Relaxed point defects in CdZn4Te5 (I-4)

Each is one defect in a periodic cell, named by the atoms that it adds and removes. Nearby atoms may have rearranged, and its site needn't be the most stable one. Unless it was free, the lattice is the bulk crystal's, which may come from another functional.

One interstitial Zn atom (Cd10Te50Zn41, charge +2), relaxed in r2SCAN+rVV10:
101
Lattice="-9.74 9.74 6.1734 4.87 14.61 3.0867 -9.74 0 -12.3468" pbc="T T T"
Te -8.707 2.027 -10.703
Zn -10.699 2.941 -9.26
Zn -8.759 6.772 -9.254
Zn -6.802 10.69 -9.256
Te -7.709 8.7 -7.809
Te -11.785 10.749 -7.792
Te -9.717 4.846 -7.722
Te -5.894 2.83 -7.609
Te -13.579 6.869 -7.617
Te -5.897 12.564 -7.634
Zn -11.729 15.421 -6.33
Zn -7.805 3.898 -6.161
Zn -11.541 5.85 -6.156
Zn -5.86 7.817 -6.169
Zn -15.606 7.933 -6.177
Cd -9.733 9.724 -6.17
Zn -13.653 11.658 -6.176
Zn -7.825 13.604 -6.161
Zn -4.04 11.711 -6.014
Te -6.897 5.89 -4.715
Te -12.582 13.576 -4.704
Te -2.815 13.595 -4.706
Te -16.651 15.63 -4.726
Te -6.889 15.617 -4.74
Te -4.881 9.702 -4.595
Te -14.598 9.758 -4.609
Te -10.767 7.711 -4.511
Te -8.712 11.757 -4.533
Te -10.795 17.436 -4.546
Cd -4.864 4.856 -3.081
Zn -8.751 6.779 -3.09
Zn -12.69 8.78 -3.07
Zn -16.521 10.726 -3.082
Zn -6.797 10.7 -3.069
Zn -10.701 12.675 -3.087
Cd -14.632 14.607 -3.078
Cd -4.876 14.585 -3.069
Zn -8.747 16.401 -3.094
Zn -12.813 18.483 -3.072
Zn -9.772 19.438 -3.073
Zn -2.961 8.75 -3.045
Zn -0.971 12.695 -3.047
Te -2.031 1.015 -1.645
Te -7.721 8.707 -1.633
Te -11.773 10.771 -1.629
Te -2.034 10.757 -1.626
Te -7.721 18.432 -1.625
Te -11.763 20.522 -1.62
Te -9.761 14.585 -1.525
Te -0.01 14.615 -1.527
Te -3.841 16.637 -1.455
Te -3.85 6.883 -1.431
Te -5.903 12.558 -1.437
Te -13.591 16.625 -1.425
Cd -0.004 0.009 0.005
Zn -1.91 5.822 -0.008
Zn -5.846 7.826 -0.021
Cd -9.746 9.734 0.01
Cd -0.008 9.726 0.015
Zn -13.643 11.64 0.01
Zn -3.896 11.644 0.003
Zn -7.834 13.609 -0.001
Zn 1.896 13.631 0.011
Zn -11.667 15.552 0.019
Zn -1.914 15.572 0.018
Zn -5.708 17.487 0.149
Cd -9.737 19.475 0.172
Te -2.811 3.804 1.427
Te -6.942 5.916 1.431
Te -4.902 9.738 1.536
Te -12.581 13.563 1.457
Te -2.844 13.572 1.453
Te -6.933 15.612 1.465
Te -1.028 7.673 1.645
Te -8.718 11.767 1.644
Te 1.023 11.762 1.644
Te -1.035 17.443 1.643
Te -4.877 19.507 1.564
Te -10.791 17.408 1.672
Te -8.698 21.547 1.677
Cd -4.878 4.851 2.935
Zn -2.921 8.854 2.981
Zn -6.793 10.723 3.094
Zn -10.71 12.688 3.089
Zn -0.983 12.664 3.073
Cd -4.879 14.591 3.087
Zn -8.776 16.516 3.118
Zn 0.969 16.502 3.056
Zn -2.952 18.507 3.076
Zn -6.79 20.447 3.128
Te -7.724 8.719 4.526
Te -7.718 18.447 4.545
Te -9.742 14.596 4.635
Te 0.028 14.578 4.608
Te -5.909 12.575 4.736
Te -3.869 16.657 4.71
Te -5.911 22.323 4.74
Zn -7.839 13.631 6.176
Zn -5.864 17.558 6.184
Zn -3.919 21.4 6.172
Te -4.893 19.49 7.705

Te in place of one Cd atom (Cd9Te51Zn40, charge +2), relaxed in r2SCAN+rVV10:
100
Lattice="-9.74 9.74 6.1734 4.87 14.61 3.0867 -9.74 0 -12.3468" pbc="T T T"
Te -8.654 2.155 -10.608
Zn -8.775 6.784 -9.269
Zn -6.814 10.644 -9.321
Zn -10.802 2.998 -9.209
Te -7.709 8.706 -7.804
Te -11.774 10.762 -7.818
Te -9.741 4.878 -7.713
Te -5.901 2.847 -7.619
Te -13.575 6.901 -7.631
Te -5.953 12.469 -7.521
Zn -7.837 3.895 -6.162
Zn -11.66 5.833 -6.155
Zn -5.835 7.822 -6.171
Cd -9.754 9.729 -6.174
Zn -13.62 11.66 -6.183
Zn -11.667 15.589 -6.162
Cd -9.753 19.473 -6.163
Zn -15.509 7.794 -6.111
Zn -3.806 11.611 -6.121
Zn -7.911 13.689 -6.115
Te -6.91 5.9 -4.735
Te -12.575 13.584 -4.731
Te -2.836 13.582 -4.701
Te -16.638 15.64 -4.717
Te -6.902 15.641 -4.702
Te -14.589 9.749 -4.633
Te -4.88 9.741 -4.626
Te -14.608 19.456 -4.633
Te -10.772 7.701 -4.536
Te -8.714 11.762 -4.539
Te -10.769 17.442 -4.531
Cd -4.882 4.883 -3.089
Zn -8.772 6.78 -3.094
Zn -12.686 8.759 -3.079
Zn -2.952 8.77 -3.087
Zn -6.784 10.718 -3.077
Zn -10.714 12.71 -3.092
Zn -0.958 12.682 -3.074
Cd -14.592 14.612 -3.086
Cd -4.868 14.609 -3.054
Zn -8.782 16.527 -3.07
Zn -12.697 18.482 -3.083
Zn -16.445 10.661 -3.03
Te -2.161 1.093 -1.743
Te -7.706 8.711 -1.654
Te -11.772 10.773 -1.656
Te -2.04 10.767 -1.637
Te -7.706 18.448 -1.635
Te -11.762 20.49 -1.646
Te -3.848 6.911 -1.453
Te -9.745 14.61 -1.544
Te -0.011 14.623 -1.544
Te -5.903 12.573 -1.442
Te -13.582 16.64 -1.439
Te -3.84 16.649 -1.438
Zn 1.868 13.553 -0.052
Zn -1.922 5.868 -0.003
Zn -5.846 7.835 -0.019
Cd -9.742 9.736 -0.034
Cd -0.007 9.725 -0.016
Zn -13.631 11.638 -0.019
Zn -3.901 11.653 -0.006
Zn -7.824 13.656 -0.014
Zn -11.644 15.584 0.001
Zn -1.923 15.577 0.012
Zn -5.842 17.567 0.003
Cd -9.726 19.469 0.013
Te -2.849 3.863 1.44
Te -6.894 5.9 1.437
Te -12.599 13.582 1.44
Te -2.842 13.578 1.446
Te -6.904 15.639 1.443
Te -4.875 9.734 1.541
Te -4.869 19.483 1.536
Te -1.032 7.71 1.641
Te -8.719 11.774 1.61
Te 1.01 11.762 1.641
Te -10.776 17.446 1.641
Te -1.037 17.455 1.636
Te -8.714 21.517 1.638
Zn -6.755 10.802 3.03
Zn -10.672 12.778 3.023
Zn -2.957 8.771 3.08
Zn -0.994 12.69 3.083
Cd -4.868 14.623 3.073
Zn -8.761 16.535 3.065
Zn 0.9 16.552 3.147
Zn -2.98 18.508 3.088
Zn -6.784 20.437 3.069
Te -7.588 8.65 4.432
Te -7.708 18.456 4.527
Te -9.751 14.637 4.625
Te -0.025 14.606 4.629
Te -5.888 12.586 4.725
Te -3.841 16.642 4.721
Te -5.905 22.319 4.703
Zn -7.802 13.706 6.108
Zn -5.849 17.555 6.144
Zn -3.947 21.309 6.107
Te -4.873 24.344 9.255

Te in place of one Zn atom (Cd10Te51Zn39, charge +2), relaxed in r2SCAN+rVV10:
100
Lattice="-9.74 9.74 6.1734 4.87 14.61 3.0867 -9.74 0 -12.3468" pbc="T T T"
Te -8.792 1.809 -10.512
Zn -6.789 10.715 -9.264
Zn -10.812 2.995 -9.183
Zn -8.881 6.829 -9.17
Te -7.702 8.724 -7.8
Te -11.739 10.755 -7.83
Te -9.751 4.867 -7.692
Te -5.902 2.833 -7.597
Te -13.579 6.897 -7.626
Te -5.911 12.555 -7.599
Zn -11.676 5.843 -6.153
Zn -15.57 7.812 -6.182
Zn -5.837 7.828 -6.156
Zn -3.888 11.637 -6.174
Zn -7.848 13.629 -6.17
Zn -11.629 15.595 -6.175
Zn -7.835 3.899 -6.147
Cd -9.739 9.734 -6.139
Zn -13.513 11.591 -6.097
Te -6.903 5.899 -4.731
Te -2.832 13.55 -4.692
Te -12.549 13.59 -4.733
Te -6.916 15.618 -4.706
Te -14.593 9.717 -4.629
Te -4.872 9.745 -4.628
Te -16.556 15.849 -4.556
Te -10.768 7.697 -4.532
Te -8.713 11.774 -4.53
Te -10.767 17.452 -4.535
Cd -4.89 4.851 -3.089
Zn -8.765 6.778 -3.095
Zn -12.672 8.751 -3.071
Zn -2.966 8.781 -3.081
Zn -6.783 10.708 -3.087
Zn -10.694 12.691 -3.073
Zn -0.941 12.68 -3.066
Cd -4.866 14.608 -3.067
Zn -8.783 16.525 -3.082
Zn -12.683 18.521 -3.092
Zn -16.398 10.633 -2.982
Cd -14.504 14.562 -3.003
Te -7.716 8.714 -1.653
Te -2.037 1.037 -1.644
Te -11.769 10.765 -1.648
Te -2.025 10.76 -1.636
Te -7.712 18.447 -1.644
Te -11.775 20.52 -1.648
Te -3.868 6.907 -1.466
Te -9.741 14.613 -1.545
Te 0.008 14.61 -1.541
Te -5.898 12.567 -1.449
Te -3.835 16.641 -1.447
Te -13.569 16.672 -1.438
Zn -5.871 7.815 -0.022
Cd -9.745 9.717 -0.02
Cd 0.005 9.758 0.001
Zn -13.62 11.619 -0.004
Zn -3.896 11.646 -0.021
Zn -7.827 13.628 -0.031
Zn 1.917 13.631 -0.005
Zn -11.645 15.576 -0.009
Zn -1.897 15.587 -0.007
Zn -5.827 17.597 -0.027
Cd -9.733 19.503 -0.023
Zn -2.011 5.882 0.06
Te -2.839 3.832 1.44
Te -6.898 5.893 1.441
Te -12.606 13.585 1.422
Te -2.809 13.568 1.419
Te -6.906 15.644 1.403
Te -4.861 9.717 1.512
Te -4.867 19.486 1.538
Te -1.041 7.725 1.635
Te -8.717 11.776 1.619
Te 1.035 11.78 1.64
Te -1.033 17.44 1.645
Te -10.795 17.476 1.607
Te -8.708 21.51 1.636
Zn -6.827 10.612 2.987
Zn -10.757 12.633 3.002
Cd -4.811 14.713 2.984
Zn -8.726 16.64 2.968
Zn -2.978 8.761 3.098
Zn -0.955 12.712 3.081
Zn 0.96 16.514 3.076
Zn -2.955 18.522 3.072
Zn -6.764 20.47 3.07
Te -9.953 14.759 4.441
Te -7.695 8.698 4.529
Te -7.711 18.475 4.523
Te -5.661 12.461 4.553
Te 0.003 14.615 4.628
Te -3.824 16.651 4.726
Te -5.896 22.322 4.725
Zn -5.794 17.667 6.094
Zn -3.895 21.387 6.143
Te -7.819 13.61 6.171
Cd -0.007 19.481 6.174
Te -4.86 19.503 7.722
Cd -4.918 24.245 9.192

One interstitial Cd atom (Cd11Te50Zn40, charge +2), relaxed in r2SCAN+rVV10:
101
Lattice="-9.74 9.74 6.1734 4.87 14.61 3.0867 -9.74 0 -12.3468" pbc="T T T"
Te -8.705 2.037 -10.712
Zn -10.689 2.955 -9.264
Zn -8.749 6.786 -9.264
Zn -6.798 10.705 -9.256
Te -7.705 8.71 -7.817
Te -11.762 10.777 -7.81
Te -9.714 4.861 -7.73
Te -13.521 6.982 -7.683
Te -5.894 2.84 -7.616
Te -5.905 12.582 -7.63
Zn -11.748 15.4 -6.364
Zn -7.807 3.909 -6.169
Zn -11.539 5.856 -6.162
Zn -5.861 7.829 -6.176
Zn -15.602 7.94 -6.186
Cd -9.724 9.732 -6.181
Cd -19.471 9.751 -6.169
Zn -13.648 11.649 -6.193
Zn -7.839 13.622 -6.161
Zn -4.076 11.747 -5.983
Te -6.893 5.9 -4.728
Te -12.588 13.573 -4.722
Te -2.825 13.619 -4.701
Te -16.647 15.634 -4.734
Te -6.892 15.634 -4.744
Te -4.89 9.715 -4.599
Te -14.599 9.763 -4.614
Te -10.84 17.369 -4.6
Te -10.764 7.721 -4.523
Te -8.716 11.766 -4.537
Cd -4.864 4.869 -3.088
Zn -8.748 6.79 -3.104
Zn -12.688 8.785 -3.084
Zn -2.962 8.771 -3.056
Zn -16.523 10.736 -3.087
Zn -6.805 10.711 -3.069
Zn -10.71 12.685 -3.1
Zn -0.972 12.71 -3.06
Cd -14.628 14.615 -3.088
Cd -4.888 14.617 -3.066
Zn -8.757 16.412 -3.101
Zn -12.817 18.492 -3.075
Cd -9.741 19.479 -3.087
Te -2.017 1.027 -1.643
Te -7.723 8.714 -1.637
Te -11.776 10.777 -1.642
Te -2.032 10.774 -1.639
Te -7.629 18.39 -1.573
Te -11.851 20.571 -1.575
Te -5.907 12.58 -1.457
Te -9.763 14.592 -1.533
Te 0.008 14.62 -1.539
Te -3.823 16.643 -1.455
Te -3.841 6.899 -1.446
Te -13.592 16.634 -1.431
Zn -1.902 5.841 -0.023
Zn -5.838 7.843 -0.035
Cd -9.75 9.743 0.002
Cd 0.013 9.754 -0.022
Zn -13.637 11.654 0
Zn -3.898 11.675 -0.027
Zn -7.834 13.616 -0.008
Zn 1.914 13.645 0.006
Zn -11.669 15.562 0.011
Zn -1.891 15.577 0.009
Zn -5.655 17.471 0.185
Cd -9.742 19.479 0.154
Te -2.794 3.822 1.423
Te -6.928 5.93 1.427
Te -2.839 13.586 1.439
Te -4.898 9.768 1.509
Te -12.577 13.574 1.454
Te -6.921 15.61 1.463
Te -0.999 7.696 1.613
Te -8.714 11.774 1.636
Te 1.035 11.769 1.631
Te -1.023 17.449 1.636
Te -4.85 19.517 1.564
Te -10.793 17.409 1.669
Te -8.696 21.556 1.664
Cd -4.863 4.863 2.942
Zn -2.868 8.941 2.897
Zn -0.966 12.69 3.047
Zn -6.788 10.729 3.085
Zn -10.704 12.698 3.083
Cd -4.867 14.57 3.079
Zn -8.764 16.519 3.109
Zn 0.983 16.518 3.054
Zn -2.932 18.51 3.081
Zn -6.776 20.453 3.108
Te -7.718 8.719 4.515
Te -7.7 18.452 4.529
Te -9.737 14.606 4.626
Te 0.027 14.594 4.597
Te -5.903 12.574 4.729
Te -3.872 16.655 4.694
Te -5.905 22.325 4.729
Zn -7.832 13.637 6.167
Zn -5.859 17.556 6.176
Zn -3.916 21.399 6.165
Te -4.896 19.494 7.699

One Zn vacancy (Cd10Te50Zn39, charge -2), relaxed in r2SCAN+rVV10:
99
Lattice="-9.74 9.74 6.1734 4.87 14.61 3.0867 -9.74 0 -12.3468" pbc="T T T"
Cd -9.684 0.106 -12.264
Te -8.626 2.193 -10.804
Zn -10.612 2.899 -9.318
Zn -8.668 6.746 -9.342
Zn -6.775 10.721 -9.255
Te -7.707 8.71 -7.828
Te -11.773 10.766 -7.813
Te -9.734 4.88 -7.741
Te -5.901 2.843 -7.645
Te -13.582 6.907 -7.623
Te -5.893 12.604 -7.633
Zn -13.72 11.678 -6.264
Zn -7.831 3.9 -6.201
Zn -11.634 5.834 -6.192
Zn -5.839 7.831 -6.193
Zn -15.587 7.86 -6.185
Cd -9.736 9.735 -6.185
Zn -3.906 11.656 -6.184
Zn -7.824 13.647 -6.174
Zn -11.681 15.567 -6.172
Te -16.721 15.505 -4.865
Te -6.903 5.898 -4.732
Te -12.613 13.573 -4.731
Te -2.833 13.582 -4.731
Te -6.899 15.648 -4.732
Te -4.876 9.744 -4.632
Te -14.623 9.759 -4.627
Te -10.773 7.707 -4.536
Te -8.72 11.777 -4.537
Te -10.776 17.447 -4.538
Cd -14.718 14.661 -3.172
Cd -4.862 4.868 -3.091
Zn -8.769 6.779 -3.091
Zn -12.718 8.777 -3.1
Zn -2.96 8.757 -3.092
Zn -16.625 10.745 -3.14
Zn -6.787 10.718 -3.082
Zn -10.737 12.713 -3.107
Zn -0.973 12.698 -3.087
Cd -4.87 14.604 -3.094
Zn -8.771 16.513 -3.095
Zn -12.713 18.51 -3.086
Te -2.003 1.043 -1.634
Te -7.711 8.714 -1.633
Te -11.771 10.769 -1.642
Te -2.027 10.762 -1.638
Te -7.702 18.45 -1.642
Te -11.771 20.517 -1.649
Te -9.742 14.608 -1.539
Te 0.003 14.616 -1.541
Te -13.595 16.626 -1.471
Te -3.841 16.647 -1.451
Te -3.834 6.898 -1.446
Te -5.904 12.579 -1.437
Zn -1.826 5.8 -0.084
Zn -5.827 7.831 0.001
Cd 0.011 9.705 0.006
Cd -9.734 9.764 0.022
Zn -3.892 11.647 0.007
Zn -13.655 11.667 -0.018
Zn -7.835 13.637 0.037
Zn 1.927 13.66 0.02
Zn -11.669 15.582 0
Zn -1.916 15.578 0.01
Zn -5.847 17.547 0.015
Cd -9.745 19.475 -0.003
Te -2.806 3.846 1.445
Te -6.903 5.898 1.449
Te -12.571 13.575 1.447
Te -2.856 13.591 1.464
Te -6.898 15.632 1.478
Te -4.869 19.479 1.549
Te -1.025 7.676 1.639
Te -4.872 9.744 1.551
Te 1.028 11.775 1.634
Te -10.767 17.442 1.636
Te -1.025 17.447 1.646
Te -8.709 21.513 1.637
Te -8.703 11.774 1.67
Cd -4.847 4.859 3.073
Zn -2.94 8.764 3.07
Zn -0.976 12.694 3.086
Zn -10.68 12.799 3.142
Zn -8.819 16.439 3.141
Zn 1.002 16.526 3.089
Zn -2.966 18.483 3.109
Zn -6.792 20.436 3.107
Zn -6.709 10.792 3.164
Cd -4.921 14.497 3.175
Te -7.719 8.74 4.537
Te -7.701 18.431 4.529
Te -0.005 14.616 4.63
Te -9.607 14.543 4.722
Te -3.874 16.629 4.731
Te -5.897 22.318 4.727
Te -6.048 12.626 4.856
Zn -3.889 21.406 6.192
Zn -5.887 17.497 6.257
Te -4.875 19.484 7.71

One Cd vacancy (Cd9Te50Zn40, charge -2), relaxed in r2SCAN+rVV10:
99
Lattice="-9.74 9.74 6.1734 4.87 14.61 3.0867 -9.74 0 -12.3468" pbc="T T T"
Te -8.824 1.811 -10.88
Zn -10.602 2.901 -9.347
Zn -8.761 6.786 -9.262
Zn -6.723 10.825 -9.173
Te -7.697 8.739 -7.832
Te -11.774 10.77 -7.814
Te -5.786 12.806 -7.8
Te -9.742 4.859 -7.739
Te -5.919 2.817 -7.638
Te -13.606 6.916 -7.611
Zn -15.689 7.883 -6.259
Zn -4.008 11.714 -6.266
Zn -7.713 13.592 -6.264
Zn -7.832 3.901 -6.186
Zn -11.651 5.84 -6.199
Zn -5.845 7.842 -6.192
Cd -9.727 9.747 -6.183
Zn -13.661 11.643 -6.18
Zn -11.633 15.573 -6.185
Te -6.9 5.903 -4.733
Te -4.876 9.765 -4.655
Te -12.579 13.58 -4.731
Te -2.838 13.58 -4.745
Te -16.659 15.616 -4.741
Te -6.899 15.638 -4.748
Te -14.636 9.741 -4.638
Te -8.693 11.792 -4.561
Te -10.773 7.709 -4.543
Te -10.776 17.45 -4.533
Zn -16.633 10.756 -3.168
Cd -4.867 4.856 -3.086
Zn -8.766 6.789 -3.096
Zn -12.718 8.78 -3.104
Zn -2.978 8.779 -3.101
Zn -6.786 10.715 -3.098
Zn -10.693 12.695 -3.106
Zn -0.975 12.722 -3.095
Cd -14.626 14.599 -3.091
Cd -4.87 14.605 -3.12
Zn -8.755 16.51 -3.11
Zn -12.711 18.528 -3.089
Te -7.709 8.72 -1.634
Te -11.764 10.769 -1.645
Te -2.035 10.773 -1.641
Te -7.705 18.453 -1.644
Te -11.788 20.527 -1.647
Te -1.817 0.916 -1.463
Te -3.84 6.907 -1.451
Te -9.734 14.608 -1.543
Te 0.017 14.614 -1.53
Te -13.58 16.638 -1.453
Te -3.843 16.638 -1.456
Te -5.9 12.58 -1.447
Zn -1.907 5.819 0.005
Zn -5.839 7.828 0.011
Cd -9.741 9.738 0.031
Cd 0.007 9.755 0.018
Zn -3.904 11.643 0.011
Zn -13.651 11.654 -0.009
Zn -7.838 13.612 0.022
Zn -11.66 15.559 0.009
Zn -1.902 15.586 0.003
Zn -5.836 17.571 -0.003
Cd -9.759 19.487 -0.015
Zn 1.964 13.748 0.086
Te -2.827 3.823 1.446
Te -6.898 15.636 1.445
Te -6.916 5.918 1.47
Te -12.563 13.559 1.462
Te -2.833 13.585 1.453
Te -4.86 19.486 1.545
Te -1.034 7.708 1.64
Te -4.891 9.746 1.561
Te 1.046 11.788 1.646
Te -10.77 17.44 1.642
Te -8.701 21.513 1.639
Te -8.715 11.765 1.663
Te -1.01 17.433 1.657
Zn 1.081 16.465 3.008
Cd -4.855 4.872 3.074
Zn -2.972 8.762 3.091
Zn -0.946 12.703 3.091
Cd -4.875 14.584 3.106
Zn -8.773 16.495 3.102
Zn -2.937 18.517 3.1
Zn -6.768 20.464 3.108
Zn -6.843 10.597 3.176
Zn -10.764 12.583 3.173
Te -7.71 18.445 4.533
Te -9.746 14.585 4.633
Te 0.022 14.615 4.626
Te -7.928 8.819 4.709
Te -5.926 12.562 4.734
Te -3.841 16.642 4.727
Te -5.899 22.321 4.752
Zn -5.841 17.57 6.194
Zn -7.893 13.53 6.26
Zn -3.851 21.496 6.26
Te -4.882 19.5 7.72
